Relaxed structures from a DFT study of the aqueous cleavage of the Al-O bond of [Al(OH)3-OSi(OH)3]⁻ (a cluster model of a silicate of Al) by F⁻; 3 further explicit waters

They can include metastable forms and fragments. Learned potentials proposed many of the starting structures.

The reactants' complex (1 Al, 1 F, 12 H, 10 O and 1 Si atoms, charge -2, singlet), relaxed in B3LYP-D4 in a continuum of water:
25
pbc="F F F"
O 1.734 -0.597 1.215
Si 0.191 -1.186 1.322
O -0.485 -0.783 2.76
O 0.31 -2.826 1.322
O -0.703 -0.652 0.094
Al -0.58 0.041 -1.507
O 0.668 -0.902 -2.341
O -2.064 -0.099 -2.443
O -0.147 1.743 -1.22
F -0.54 1.775 2.834
O -1.998 2.585 0.766
O 1.027 -3.365 -1.289
O 1.385 2.108 1.049
H 1.768 0.39 1.136
H -0.554 0.217 2.872
H 0.569 -3.169 0.431
H 0.737 -0.832 -3.303
H -2.796 0.482 -2.196
H -0.077 2.338 -1.979
H -1.502 2.284 1.569
H -1.401 2.344 0.025
H 0.921 -2.471 -1.72
H 1.973 -3.563 -1.353
H 0.877 2.069 0.202
H 0.688 2.069 1.755

The products' complex (1 Al, 1 F, 12 H, 10 O and 1 Si atoms, charge -2, singlet), relaxed in B3LYP-D4 in a continuum of water:
25
pbc="F F F"
O 0.11 3.861 1.088
Si 0.083 2.308 0.474
O -1.238 1.712 1.269
O -0.285 2.513 -1.134
O 1.421 1.484 0.701
Al -1.245 -2.058 0.054
O -1.811 -0.907 1.262
O 0.5 -2.3 0.178
O -1.633 -1.422 -1.541
F -2.016 -3.577 0.301
O 1.441 -0.664 2.302
O 0.127 0.3 -2.699
O 2.16 -0.4 -0.998
H 0.83 4.424 0.773
H -1.408 0.732 1.229
H -0.146 1.73 -1.723
H -1.699 -1.165 2.188
H 1.424 0.179 1.765
H -2.544 -1.137 -1.697
H 1.13 -1.333 1.657
H 0.949 0.038 -2.214
H -0.552 -0.323 -2.331
H 0.838 -3.202 0.101
H 1.925 0.356 -0.377
H 1.637 -1.149 -0.628

An intermediate (1 Al, 1 F, 12 H, 10 O and 1 Si atoms, charge -2, singlet), relaxed in B3LYP-D4 in a continuum of water:
25
pbc="F F F"
O -2.124 -2.522 -1.522
Si -0.894 -1.523 -0.988
O -0.503 -1.779 0.539
O 0.378 -1.867 -2.019
O -1.42 -0.018 -1.305
Al -1.074 1.625 -0.836
O 0.61 1.88 -0.366
O 1.129 1.019 2.327
O -2.205 2.023 0.464
F -1.326 2.64 -2.203
O 2.038 -1.304 1.078
O -1.472 -0.003 2.266
O 2.279 0.087 -1.421
H -2.06 -3.447 -1.246
H 1.689 0.828 -1.093
H 1.13 -1.241 -1.918
H 0.81 1.685 0.574
H 1.074 -1.528 0.873
H -2.12 2.894 0.876
H 0.195 0.72 2.434
H 2.912 0.491 -2.031
H 1.57 0.215 1.962
H -1.827 0.721 1.7
H -1.147 -0.694 1.608
H 2.358 -0.901 0.248

A reactant or product on its own (1 Al, 6 H, 7 O and 1 Si atoms, charge -1, singlet), relaxed in B3LYP-D4 in a continuum of water:
15
pbc="F F F"
O 1.105 -1.327 -2.375
Al 0.993 -0.065 -1.155
O 2.656 0.481 -0.985
O -0.158 1.234 -1.548
O 0.311 -0.672 0.365
Si -0.845 -0.169 1.36
O -0.302 0.356 2.824
O -1.9 -1.383 1.733
O -1.627 1.117 0.699
H 0.286 -1.773 -2.626
H 2.823 1.187 -0.347
H 0.06 1.892 -2.22
H 0.039 -0.305 3.444
H -2.213 -1.94 1.004
H -1.228 1.368 -0.175
